Relaxed surfaces of CdSe2Ge2 (P-3m1)

Miller indices refer to the conventional cell with roughly a = 4.0 Å, c = 8.9 Å. A slab's termination, or an adsorbate's site, needn't be the most stable one. Unless it was free, the lattice is the bulk crystal's, which may come from another functional.

A (0001) slab (4 Cd, 8 Ge and 8 Se atoms), relaxed in r2SCAN:
20
Lattice="4.1745 0 0 0 7.2305 0 0 0 31.0293" pbc="T T F"
Cd 0 0.16 8.408
Se 0 2.671 8.575
Se 2.087 5.816 8.608
Ge 0 2.491 10.918
Ge 2.087 6.078 11.032
Ge 2.087 1.292 11.692
Ge 0 4.856 11.741
Se 2.087 1.211 14.072
Se 0 4.829 14.108
Cd 0 0.017 15.511
Cd 2.087 3.599 15.519
Se 2.087 6.017 16.921
Se 0 2.404 16.957
Ge 0 2.323 19.337
Ge 2.087 5.989 19.288
Ge 0 4.767 19.997
Ge 2.087 1.124 20.111
Se 0 5.029 22.421
Se 2.087 0.944 22.454
Cd 2.087 3.455 22.621

A (0001) slab (2 Cd, 4 Ge and 4 Se atoms), relaxed in r2SCAN with the first 4 atoms held:
10
Lattice="4.1745 0 0 -2.0873 3.6152 0 0 0 28.6527" pbc="T T F"
Cd 0 0 11.712
Se 0 2.41 13.138
Ge 0 2.41 15.515
Ge 2.087 1.205 16.234
Ge 0 2.41 7.102
Ge 2.087 1.205 7.869
Se 2.087 1.205 10.294
Se 2.087 1.205 18.56
Cd 0 0 20.318
Se 0 2.41 21.515
